Relaxed structures: amorphous SiO2/HfO2 with an oxide layer of 50% Li and 50% Mo

Each slab has the added oxide between SiO2 below and HfO2 above. Learned potentials melted, quenched and relaxed it. DFT then relaxed only its middle, for up to 12 steps.

A slab (Hf24Li4Mo4O110Si24), relaxed in r2SCAN:
166
Lattice="10.5 0 0 0 10.5 0 0 0 29" pbc="T T F"
O 4.05 3.231 5.167
O 6.595 4.036 5.239
O 1.349 4.02 5.419
O 7.47 6.649 5.43
O 6.12 1.372 5.576
O 3.249 5.728 5.649
O 5.039 7.69 5.585
Si 5.555 2.891 5.751
O 9.084 4.483 5.838
O 6.96 9.418 5.786
Si 2.902 4.169 5.899
Si 7.578 5.099 6.003
Si 6.583 7.89 6.066
O 8.576 0.774 6.258
Si 0.034 3.964 6.403
Si 3.808 7.034 6.413
Si 7.029 0.372 6.512
O 2.605 8.134 6.523
O 0.008 2.388 6.791
O 0.534 10.145 6.755
Si 9.966 0.881 7.068
O 5.448 2.96 7.358
Si 1.488 8.949 7.409
O 2.979 3.756 7.49
O 6.995 5.216 7.539
O 0.316 5.029 7.595
O 6.71 7.757 7.69
O 4.504 6.445 7.787
O 0.514 7.755 7.965
O 6.599 0.377 8.137
Si 4.164 3.02 8.315
Si 6.077 6.374 8.257
O 2.411 9.719 8.495
O 9.461 0.794 8.597
Si 0.559 6.25 8.606
O 3.743 1.508 8.723
Si 7.86 0.895 9.152
Si 3.327 0.125 9.505
O 7.495 2.452 9.479
O 5.062 3.803 9.487
O 1.905 6.057 9.492
Li 3.753 6.369 9.561
O 9.854 5.956 9.702
O 7.325 5.185 9.826
O 5.614 7.056 9.782
O 2.149 3.443 9.933
O 4.564 9.615 9.89
Si 6.591 3.695 10.047
Li 1.043 2.138 10.387
O 7.921 10.409 10.396
O 8.277 7.703 10.493
Si 8.512 6.104 10.584
Si 2.123 4.808 10.696
Si 5.176 8.359 10.724
O 2.501 0.518 10.826
O 3.663 5.265 11.122
Si 7.909 9.068 11.293
O 6.545 3.573 11.643
O 4.065 7.706 11.703
O 6.358 8.872 11.7
O 1.187 5.019 11.97
O 8.3 5.521 12.105
O 0.755 1.865 12.186
Si 1.798 0.691 12.338
Si 4.184 6.194 12.345
O 8.922 9.272 12.511
O 1.09 9.736 12.572
Si 6.931 4.772 12.684
O 5.725 5.862 12.716
O 0.126 7.31 12.868
Li 0.497 3.49 12.983
Si 10.365 8.884 13.147
O 2.932 0.924 13.473
O 7.089 1.238 13.513
O 3.179 6.045 13.571
Mo 1.293 6.144 13.845
O 7.113 3.996 14.074
O 4.572 2.95 14.235
O 0.568 4.745 14.518
Mo 6.363 2.296 14.608
Si 3.679 1.637 14.736
O 10.225 9.169 14.743
O 5.025 0.794 15.149
O 4.986 7.988 15.117
Li 6.045 9.706 15.145
O 1.441 7.197 15.168
O 9.604 1.236 15.421
O 2.662 1.949 15.94
Mo 9.596 10.217 16.118
O 7.161 2.126 16.161
O 6.313 5.726 16.242
O 7.911 9.466 16.164
O 3.478 5.779 16.333
Mo 4.916 6.818 16.377
O 0.573 10.099 17.284
O 1.07 3.902 17.808
O 6.128 7.535 17.83
Hf 2.373 2.233 17.925
O 3.708 7.667 17.851
O 6.208 0.324 18.003
O 8.778 0.38 17.963
O 3.578 3.82 18.01
O 8.739 3.869 17.951
O 1.118 7.267 17.995
O 8.675 7.317 18.024
O 3.23 0.281 18.065
O 6.279 3.798 18.072
Hf 2.213 5.514 18.171
Hf 7.444 5.529 18.189
Hf 7.356 2.102 18.284
Hf 2.146 9.029 18.284
Hf 7.407 9.13 18.286
O 0.734 1.879 19.207
Hf 10.123 3.779 19.364
Hf 10.067 0.299 19.533
Hf 4.761 0.359 19.479
Hf 4.875 3.83 19.521
Hf 10.099 7.245 19.454
O 5.979 5.696 19.611
Hf 4.854 7.432 19.56
O 0.707 5.506 19.68
O 0.733 9.123 19.723
O 5.955 2.051 19.789
O 3.423 5.677 19.847
O 5.969 9.108 19.801
O 3.438 2.107 19.884
O 8.729 2.065 19.921
O 8.693 5.556 19.909
O 8.675 9.121 19.91
O 3.397 9.037 19.963
O 4.577 0.339 21.6
O 9.825 0.34 21.594
O 4.574 3.836 21.601
O 9.824 3.837 21.596
O 4.572 7.334 21.595
O 9.821 7.335 21.589
O 2.047 0.339 21.794
O 7.294 0.335 21.791
O 2.044 3.837 21.795
O 7.293 3.834 21.794
O 2.041 7.337 21.784
O 7.292 7.336 21.783
Hf 3.161 2.088 22.085
Hf 8.41 2.086 22.078
Hf 3.158 5.588 22.079
Hf 8.408 5.586 22.073
Hf 3.158 9.086 22.076
Hf 8.408 9.085 22.071
Hf 0.571 0.335 23.182
Hf 5.822 0.333 23.185
Hf 0.569 3.837 23.184
Hf 5.822 3.835 23.186
Hf 0.569 7.336 23.176
Hf 5.821 7.334 23.179
O 9.773 9.087 23.546
O 1.715 2.087 23.608
O 4.524 2.089 23.565
O 6.966 2.083 23.605
O 9.772 2.088 23.556
O 1.714 5.589 23.602
O 4.522 5.589 23.556
O 6.966 5.587 23.6
O 9.771 5.591 23.552
O 1.716 9.083 23.601
O 4.524 9.084 23.551
O 6.967 9.082 23.601

A slab (Hf24Li4Mo4O110Si24), relaxed in r2SCAN:
166
Lattice="10.5 0 0 0 10.5 0 0 0 29" pbc="T T F"
O 5.556 5.339 5.181
O 2.915 6.08 5.208
O 3.831 10.454 5.221
O 4.749 7.971 5.302
O 6.627 9.704 5.325
O 1.243 9.675 5.456
O 7.293 3.114 5.733
Si 4.431 6.442 5.687
O 9.223 9.119 5.723
O 1.045 4.351 5.842
O 0.517 7.113 5.84
Si 5.069 9.499 5.761
Si 2.395 0.167 6.019
O 1.891 1.73 6.074
O 9.864 2.401 6.145
Si 1.555 5.878 6.098
Si 6.113 4.17 6.18
Si 0.204 8.68 6.232
Si 7.862 9.688 6.401
Si 0.844 2.901 6.578
Si 8.362 2.306 6.711
O 4.822 3.277 6.652
O 8.015 0.734 6.89
O 4.457 6.346 7.301
O 5.171 9.845 7.36
O 6.718 4.893 7.519
O 2.683 10.059 7.506
O 7.599 8.615 7.616
O 1.917 5.953 7.679
O 0.293 8.938 7.839
Si 4.509 2.993 8.232
O 8.348 3.036 8.182
O 0.941 3.118 8.192
Si 4.021 10.445 8.341
O 3.85 1.557 8.431
Si 3.371 5.82 8.364
Si 7.117 3.914 8.762
O 3.652 4.265 8.781
O 5.88 2.923 9.136
Si 7.831 8.411 9.194
O 9.992 0.604 9.3
O 9.924 5.181 9.295
Si 0.017 9.566 9.254
O 7.704 6.849 9.51
Si 0.4 3.884 9.565
O 3.174 6.575 9.76
O 9.282 8.725 9.844
O 4.064 9.822 9.817
O 6.84 9.466 9.907
O 7.607 4.53 10.185
Si 8.709 5.782 10.226
O 1.31 9.421 10.18
O 1.658 4.411 10.431
O 10.014 2.864 10.505
Si 9.703 1.304 10.759
Si 2.523 5.695 10.999
O 8.143 0.888 11.243
Li 6.211 2.328 11.185
Si 4.218 9.884 11.437
Si 7.034 10.157 11.363
O 5.556 0.405 11.621
O 9.356 6.434 11.559
Si 1.216 9.881 11.743
O 0.279 0.714 11.818
O 1.485 6.587 11.818
O 3.797 5.318 11.857
O 2.772 10.279 12.092
O 4.677 8.541 12.195
O 7.216 8.933 12.407
O 5.552 3.42 12.465
Si 0.098 7.096 12.464
O 0.353 8.729 12.475
O 5.972 6.4 12.974
Si 5.966 8.015 13.079
Mo 4.9 4.744 13.336
O 9.244 2.704 13.838
O 10.389 6.682 13.971
O 3.4 4.202 14.103
O 6.048 8.455 14.631
Li 2.848 2.601 14.897
O 5.876 4.425 14.895
O 3.742 7.007 14.928
O 1.149 1.924 15.016
O 2.169 9.345 15.135
Mo 10.044 2.62 15.322
Li 2.072 4.994 15.388
O 0.079 4.407 15.593
O 7.953 5.989 15.594
Hf 9.938 6.379 15.909
Li 0.92 0.153 15.973
O 9.471 0.913 16.008
Mo 2.793 7.976 15.983
Hf 6.971 7.725 16.209
O 8.9 8.306 16.156
O 1.449 6.849 16.398
Hf 6.935 4.52 16.54
O 2.76 3.662 16.644
O 8.5 3.252 16.693
O 6.123 6.264 17.36
O 3.791 8.618 17.404
Hf 8.955 10.031 17.375
O 5.366 3.623 17.615
O 6.907 9.088 17.694
O 0.406 9.601 17.668
O 9.685 5.96 17.865
Mo 3.633 3.661 18.13
O 0.277 2.246 18.215
O 3.735 5.616 18.372
O 8.061 1.031 18.545
Hf 8.896 2.747 18.642
O 3.344 2.018 18.759
O 7.515 4.486 18.89
Hf 5.846 5.673 19.316
O 8.959 9.249 19.302
Hf 3.729 9.057 19.361
O 2.103 4.01 19.567
Hf 0.523 9.127 19.616
O 2.296 10.384 19.584
Hf 1.476 1.858 19.707
Hf 9.07 5.801 19.656
O 2.184 7.668 19.671
Hf 7.072 9.071 19.729
O 7.364 7.056 19.781
O 5.284 10.153 19.89
Hf 2.793 5.795 20.143
O 9.794 3.936 20.191
O 4.68 4.29 20.218
O 4.731 7.286 20.189
O 10.495 0.517 20.294
O 10.23 7.297 20.301
O 1.121 2.137 21.846
O 6.371 2.137 21.845
O 1.122 5.638 21.849
O 6.372 5.639 21.846
O 6.373 9.135 21.847
O 1.125 9.132 21.851
O 3.844 2.145 22.04
O 9.094 2.136 22.039
O 3.843 5.648 22.042
O 9.095 5.64 22.043
O 3.844 9.143 22.042
O 9.096 9.137 22.042
Hf 4.96 0.393 22.328
Hf 10.21 0.388 22.329
Hf 4.959 3.896 22.328
Hf 10.209 3.888 22.329
Hf 4.962 7.394 22.331
Hf 10.213 7.389 22.334
Hf 2.374 2.143 23.43
Hf 7.622 2.136 23.429
Hf 2.374 5.644 23.434
Hf 7.624 5.638 23.431
Hf 2.377 9.141 23.435
Hf 7.625 9.137 23.431
O 1.079 0.393 23.804
O 6.327 0.391 23.803
O 1.078 3.894 23.804
O 6.328 3.892 23.803
O 1.083 7.388 23.81
O 6.332 7.389 23.805
O 3.52 0.395 23.853
O 8.769 0.387 23.853
O 3.52 3.895 23.855
O 8.769 3.886 23.852
O 3.526 7.396 23.861
O 8.774 7.389 23.859

A slab (Hf24Li4Mo4O110Si24), relaxed in r2SCAN:
166
Lattice="10.5 0 0 0 10.5 0 0 0 29" pbc="T T F"
O 7.792 6.409 5.196
O 9.318 0.576 5.31
O 6.5 4.325 5.349
O 5.131 6.697 5.304
O 0.735 9.336 5.334
O 4.4 3.028 5.386
O 9.634 3.344 5.48
O 7.236 1.981 5.635
O 1.735 3.892 5.571
O 2.828 7.731 5.593
O 10.344 5.91 5.687
Si 6.416 5.857 5.771
O 9.013 8.357 5.949
Si 8.843 1.992 5.97
Si 5.953 2.95 5.951
Si 9.833 9.723 6.046
Si 0.259 4.372 6.09
Si 9.035 6.769 6.151
Si 2.049 9.017 6.191
Si 3.193 3.701 6.299
O 2.794 10.474 6.298
Si 3.943 6.858 6.407
O 3.531 5.275 6.78
O 3.059 2.506 7.421
O 6.294 5.914 7.4
O 9.304 1.963 7.539
O 5.747 2.725 7.54
O 4.352 7.884 7.643
O 9.842 10.011 7.646
Si 2.815 0.906 7.651
O 0.318 4.396 7.718
O 8.743 6.346 7.724
O 1.593 8.544 7.674
O 1.346 0.961 8.342
Si 10.226 0.905 8.373
O 3.918 0.04 8.536
Si 7.461 5.685 8.502
O 7.516 4.09 8.819
Si 4.284 8.963 8.896
Si 6.276 3.042 9.015
O 1.525 6.377 9.092
Si 0.627 5.034 9.158
Si 1.631 7.989 9.179
O 5.708 8.936 9.682
O 6.809 1.744 9.823
O 3.069 8.39 9.823
O 9.797 1.092 9.892
O 5.009 3.642 9.857
O 7.001 6.342 9.9
O 1.397 3.876 9.984
O 0.415 8.674 9.976
O 9.815 5.457 10.053
O 8.31 8.827 10.581
Si 6.731 8.968 10.943
Si 9.84 8.773 11.174
Si 6.853 1.468 11.436
Si 9.883 1.218 11.494
Si 4.766 3.694 11.473
Si 6.786 6.094 11.493
Si 1.474 3.613 11.583
Si 9.795 5.786 11.659
O 6.511 10.388 11.712
O 8.391 1.751 11.946
O 0.622 2.228 11.912
O 3.142 3.633 11.851
O 5.559 5.098 11.899
O 10.048 7.369 11.998
O 6.394 7.662 11.953
O 10.085 10.165 12.003
O 5.687 2.449 12.07
O 8.216 5.556 12.107
O 2.962 10.482 12.104
O 0.521 4.837 12.255
Li 5.207 8.015 13.551
Mo 2.84 10.39 13.789
O 3.741 6.714 13.863
O 1.423 9.332 14.194
O 2.558 1.521 14.412
O 4.381 9.63 14.399
O 2.653 4.119 14.667
O 7.844 1.895 14.987
Mo 2.938 5.801 15.108
O 5.138 2.546 15.203
O 6.54 8.267 15.194
O 1.34 6.517 15.535
O 9.271 7.535 15.519
Hf 0.799 8.499 15.94
Mo 6.533 1.905 16.065
O 7.319 5.652 16.126
Hf 3.154 2.598 16.225
Mo 7.678 7.383 16.255
Li 8.553 4.182 16.408
O 4.104 5.591 16.415
O 10.056 10.002 16.43
O 2.844 8.71 16.482
Hf 4.867 9.044 16.462
O 6.135 0.226 16.572
O 3.227 0.749 16.853
Li 0.084 1.99 17.254
O 1.64 3.146 17.334
O 7.023 3.211 17.289
O 5.734 7.331 17.44
O 4.469 3.252 17.736
O 9.62 3.667 17.77
Hf 5.693 5.082 17.799
O 8.272 8.113 17.879
O 0.86 8.542 18.029
Hf 2.563 10.056 18.335
O 4.533 9.355 18.376
Hf 9.642 9.998 18.375
O 8.487 1.104 18.602
O 0.768 0.576 18.728
O 1.839 5.886 18.694
Hf 0.787 4.221 18.89
O 7.408 5.391 18.888
Hf 8.213 2.979 19.19
O 4.655 5.713 19.276
Hf 4.697 7.66 19.539
O 3.327 0.868 19.621
O 9.951 5.998 19.63
Hf 0.984 7.328 19.647
Hf 4.277 2.557 19.651
Hf 8.199 7.017 19.712
O 6.254 3.157 19.996
O 2.764 8.463 20.02
Li 1.547 1.532 20.143
O 2.561 3.454 20.074
O 6.468 8.218 20.135
O 9.702 8.628 20.054
O 9.917 3.336 20.189
O 1.055 2.103 21.777
O 4.552 2.105 21.777
O 8.053 2.105 21.778
O 1.055 7.355 21.769
O 4.556 7.356 21.768
O 8.057 7.356 21.77
O 1.055 4.63 21.967
O 4.552 4.63 21.964
O 8.054 4.632 21.966
O 1.055 9.882 21.966
O 4.56 9.883 21.965
O 8.058 9.885 21.963
Hf 2.807 8.768 22.249
Hf 6.308 8.768 22.25
Hf 2.803 3.513 22.259
Hf 6.303 3.516 22.256
Hf 9.803 3.516 22.258
Hf 9.805 8.767 22.252
Hf 1.056 0.851 23.36
Hf 4.558 0.851 23.359
Hf 8.057 0.851 23.36
Hf 1.056 6.103 23.354
Hf 4.554 6.104 23.352
Hf 8.055 6.104 23.354
O 2.803 2.144 23.735
O 6.3 2.148 23.732
O 9.807 2.146 23.732
O 2.804 7.396 23.721
O 6.305 7.399 23.724
O 9.808 7.397 23.726
O 2.805 4.954 23.784
O 6.303 4.958 23.778
O 9.804 4.956 23.781
O 2.808 10.201 23.779
O 6.31 10.204 23.781
O 9.803 10.203 23.784

A slab (Hf24Li4Mo4O110Si24), relaxed in r2SCAN:
166
Lattice="10.5 0 0 0 10.5 0 0 0 29" pbc="T T F"
O 3.676 7.601 5.155
O 3.082 10.198 5.289
O 2.661 4.949 5.445
O 5.307 5.463 5.37
O 2.122 2.226 5.451
O 0.123 4.007 5.647
O 5.762 9.239 5.662
Si 3.829 6.07 5.752
Si 4.127 9.036 5.834
O 0.396 0.261 5.88
O 7.866 4.524 5.904
O 7.292 7.121 5.895
Si 1.979 0.696 6.027
O 8.884 2.026 6.005
Si 1.704 3.715 6.008
O 8.358 9.813 5.959
Si 9.169 3.607 6.329
Si 6.698 5.622 6.251
Si 7.172 8.71 6.328
Si 9.377 0.523 6.457
O 3.804 6.419 7.335
O 4.008 9.13 7.451
O 2.336 0.606 7.622
O 1.901 3.538 7.611
O 6.119 5.39 7.803
O 9.402 3.874 7.914
O 7.287 8.563 7.962
O 9.405 0.626 8.084
O 8.967 6.445 8.198
Si 3.455 10.267 8.446
Si 4.685 5.792 8.526
Si 9.754 5.168 8.819
O 0.86 5.498 8.871
Si 8.414 7.812 8.872
O 4.608 0.813 8.969
Si 2 4.308 9.033
O 3.557 4.757 9.176
O 9.461 8.969 9.239
Si 8.828 10.469 9.431
O 7.207 0.163 9.678
O 2.739 9.66 9.744
O 5.308 6.414 9.885
Si 5.707 0.639 10.201
O 9.089 4.884 10.234
O 1.515 3.397 10.313
O 7.786 7.429 10.277
O 9.539 0.468 10.814
O 5.951 1.977 11.089
O 3.758 7.762 11.234
Si 3.484 9.319 11.158
O 4.952 10.053 11.161
Li 1.078 0.392 11.438
Si 5.016 6.795 11.435
Si 8.864 4.741 11.823
Si 1.19 3.53 11.935
Si 7.825 7.567 11.873
O 7.615 3.747 12.093
O 6.246 7.509 12.22
O 2.375 9.684 12.234
Si 8.977 0.039 12.335
O 10.206 4.015 12.312
O 8.47 8.995 12.319
Si 6.839 2.363 12.418
O 8.586 6.237 12.416
O 2.21 4.604 12.489
O 4.52 5.647 12.468
O 1.354 2.071 12.632
O 7.819 1.088 12.711
O 10.308 0.211 13.199
Si 3.07 5.691 13.287
O 2.311 7.102 13.313
O 5.971 2.63 13.76
Si 0.892 1.193 14.009
Mo 2.115 8.864 14.127
Li 5.344 4.583 14.261
O 2.2 0.35 14.433
O 3.456 5.168 14.747
O 0.571 8.725 14.83
O 9.542 5.198 14.911
O 0.278 1.831 15.296
O 3.338 8.699 15.312
O 5.63 0.311 15.464
O 6.782 5.193 15.487
Mo 6.005 1.958 15.633
O 7.648 2.397 16.146
Mo 8.419 5.53 16.13
O 4.661 2.961 16.192
Li 3.109 10.413 16.41
Hf 2.319 5.343 16.468
O 1.218 6.898 16.629
O 8.503 7.237 16.554
O 1.191 3.816 16.786
Li 5.542 5.568 16.904
O 4.093 6.954 17.075
Hf 0.91 1.898 17.272
O 1.354 10.253 17.464
O 8.849 4.599 17.724
O 2.904 1.68 17.808
O 6.049 1.519 17.918
O 3.34 4.639 18.046
Hf 0.851 8.33 18.015
O 3.634 9.441 17.953
O 9.576 1.803 18.077
O 6.348 6.744 18.149
O 6.144 4.065 18.189
O 6.179 9.119 18.235
O 9.467 9.404 18.154
Hf 7.781 2.686 18.325
Mo 4.597 7.965 18.434
Hf 4.433 2.822 18.462
Hf 8.04 7.968 18.631
O 9.999 7.002 18.83
O 2.386 7.306 19.027
Hf 2.625 0.187 19.472
Hf 9.741 0.279 19.612
O 1.004 1.407 19.57
Hf 6.092 0.118 19.661
Hf 9.594 5.28 19.675
Hf 6.254 5.399 19.718
O 7.824 1.263 19.776
Hf 2.795 5.535 19.781
O 4.392 1.321 19.866
O 4.611 6.667 19.886
O 0.97 4.586 20.023
O 0.956 9.37 20.028
O 7.985 3.942 20.079
O 7.936 6.503 20.065
O 4.441 4.081 20.183
O 4.474 9.244 20.178
O 7.88 9.283 20.175
O 2.698 5.233 21.799
O 6.2 5.236 21.8
O 9.689 5.234 21.802
O 2.696 10.482 21.794
O 6.196 10.484 21.789
O 9.687 10.483 21.791
O 2.7 2.704 21.987
O 6.197 2.707 21.993
O 9.695 2.708 21.99
O 2.699 7.954 21.99
O 6.202 7.954 21.993
O 9.698 7.954 21.99
Hf 0.949 3.821 22.279
Hf 4.449 3.821 22.281
Hf 7.946 3.824 22.284
Hf 0.948 9.069 22.276
Hf 4.451 9.068 22.274
Hf 7.948 9.07 22.274
Hf 2.698 1.232 23.377
Hf 6.197 1.23 23.377
Hf 9.694 1.233 23.376
Hf 2.699 6.484 23.382
Hf 6.2 6.483 23.387
Hf 9.697 6.484 23.386
O 0.941 10.436 23.747
O 4.45 10.434 23.747
O 7.943 10.437 23.748
O 0.949 2.377 23.799
O 4.446 2.376 23.806
O 7.946 2.379 23.806
O 0.949 5.187 23.754
O 4.449 5.186 23.756
O 7.945 5.187 23.764
O 0.949 7.63 23.805
O 4.449 7.629 23.804
O 7.951 7.632 23.809

A slab (Hf24Li4Mo4O110Si24), relaxed in r2SCAN:
166
Lattice="10.5 0 0 0 10.5 0 0 0 29" pbc="T T F"
O 2.317 4.683 5.256
O 4.77 3.497 5.449
O 10.159 4.002 5.418
O 4.715 6.122 5.527
O 7.372 3.883 5.808
Si 3.841 4.795 5.848
O 1.594 2.268 6.03
Si 1.159 3.825 6.045
O 6.919 7.622 6.06
O 6.469 1.469 6.282
Si 6.066 3.047 6.333
O 2.811 0.039 6.402
Si 8.874 3.632 6.37
O 8.157 9.908 6.403
Si 5.41 7.195 6.537
O 4.389 8.449 6.605
O 8.982 2.022 6.663
O 9.612 7.793 6.817
Si 8.081 8.376 6.944
Si 7.846 0.887 6.959
Si 2.26 1.358 7.179
Si 3.17 9.232 7.296
O 3.602 4.779 7.448
O 1.856 8.238 7.462
O 1.033 4.197 7.631
O 8.996 4.578 7.693
O 5.712 3.369 7.904
Si 0.318 7.854 7.938
O 3.384 2.216 7.991
O 5.585 6.609 8.052
O 1.217 0.791 8.281
Si 4.162 3.597 8.39
O 7.768 0.681 8.545
Si 10.361 4.846 8.545
O 7.567 8.204 8.504
O 0.245 6.421 8.711
O 3.718 9.927 8.672
O 10.392 9.069 8.914
Si 6.378 7.364 9.216
Si 0.446 10.495 9.416
O 9.802 0.999 9.95
O 4.083 4.069 9.925
O 5.157 8.198 9.855
O 10.372 4.264 10.001
Si 8.216 0.698 10.095
Si 4.444 9.606 10.107
O 6.992 6.489 10.424
O 5.641 0.035 10.721
O 1.243 10.171 10.728
Li 9.817 2.833 10.854
O 7.829 1.982 10.979
Li 0.137 5.675 11.076
O 7.991 9.91 11.066
Si 4.615 4.304 11.45
O 1.234 7.29 11.373
O 3.51 9.587 11.422
O 6.077 3.656 11.55
O 4.892 5.872 11.855
Si 6.33 6.656 11.925
Si 6.576 9.791 11.899
Si 2.189 10.321 11.988
Si 7.388 2.992 12.155
O 8.709 3.985 12.209
O 6.238 8.244 12.231
O 2.162 1.358 12.442
O 3.564 3.589 12.42
O 7.361 6.032 13.01
O 10.058 6.062 12.986
Mo 0.822 7.642 12.978
O 1.61 9.332 13.147
O 6.521 0.034 13.319
Si 8.722 5.202 13.311
O 9.621 8.613 13.349
Si 3.096 2.351 13.39
O 4.342 1.345 13.654
O 7.221 2.518 13.658
O 1.971 6.829 14.041
Si 5.436 0.499 14.481
O 5.222 6.843 14.586
O 2.389 2.911 14.679
O 8.622 4.554 14.81
O 5.306 4.179 15.075
Mo 9.362 8.77 15.165
O 4.908 9.65 15.19
Hf 6.986 3.236 15.521
Li 0.876 3.51 15.521
O 5.913 1.481 15.714
O 8.474 7.345 15.69
O 8.604 10.198 15.67
O 0.536 8.514 15.754
O 0.398 5.405 15.9
Mo 5.228 5.849 15.927
Li 3.479 3.51 16.08
Hf 1.752 6.826 16.151
O 10.175 1.966 16.274
O 3.457 5.588 16.328
O 6.967 5.14 16.65
Hf 9.087 5.527 16.738
O 5.855 7.317 17.124
Hf 4.787 9.141 17.096
O 3.104 7.95 17.171
O 3.849 0.382 17.482
O 7.149 2.723 17.522
O 1.63 3.108 17.66
O 1.211 0.231 17.789
Mo 0.372 1.772 17.829
O 4.347 3.343 17.811
O 6.436 10.242 17.876
O 9.471 4.082 18.044
Hf 5.423 1.643 18.061
O 0.93 6.837 18.069
O 8.632 6.696 18.365
O 9.51 9.242 18.799
O 9.374 1.526 18.977
Hf 6.544 6.74 18.994
O 4.663 6.1 19.089
Hf 8.109 3.285 19.212
Hf 2.978 7.081 19.189
O 4.111 8.881 19.24
Hf 7.914 10.298 19.244
Hf 2.948 3.349 19.259
Hf 2.853 10.496 19.254
Hf 10.169 7.559 19.373
O 4.157 1.578 19.659
O 6.893 1.617 19.767
O 1.635 1.751 19.789
O 7.069 4.958 19.771
O 2.086 5.165 19.78
O 6.989 8.548 19.817
O 1.541 8.62 19.834
O 2.994 3.398 21.419
O 8.245 3.395 21.422
O 2.99 6.905 21.416
O 8.242 6.894 21.421
O 2.996 10.396 21.414
O 8.248 10.389 21.422
O 0.469 3.398 21.61
O 5.721 3.396 21.616
O 0.466 6.899 21.61
O 5.717 6.896 21.613
O 0.471 10.397 21.609
O 5.722 10.396 21.615
Hf 1.587 1.647 21.9
Hf 6.837 1.645 21.908
Hf 1.583 5.15 21.901
Hf 6.834 5.148 21.907
Hf 1.586 8.648 21.898
Hf 6.835 8.646 21.906
Hf 4.25 3.395 23.003
Hf 9.502 3.395 23.003
Hf 4.247 6.897 23.001
Hf 9.499 6.896 23.003
Hf 4.249 10.395 23
Hf 9.504 10.393 23.002
O 0.15 1.645 23.423
O 2.958 1.649 23.371
O 5.398 1.645 23.428
O 8.21 1.648 23.377
O 0.148 5.147 23.425
O 5.395 5.147 23.429
O 8.208 5.148 23.376
O 2.954 5.152 23.372
O 0.15 8.646 23.425
O 5.397 8.644 23.428
O 8.208 8.645 23.379
O 2.957 8.652 23.372
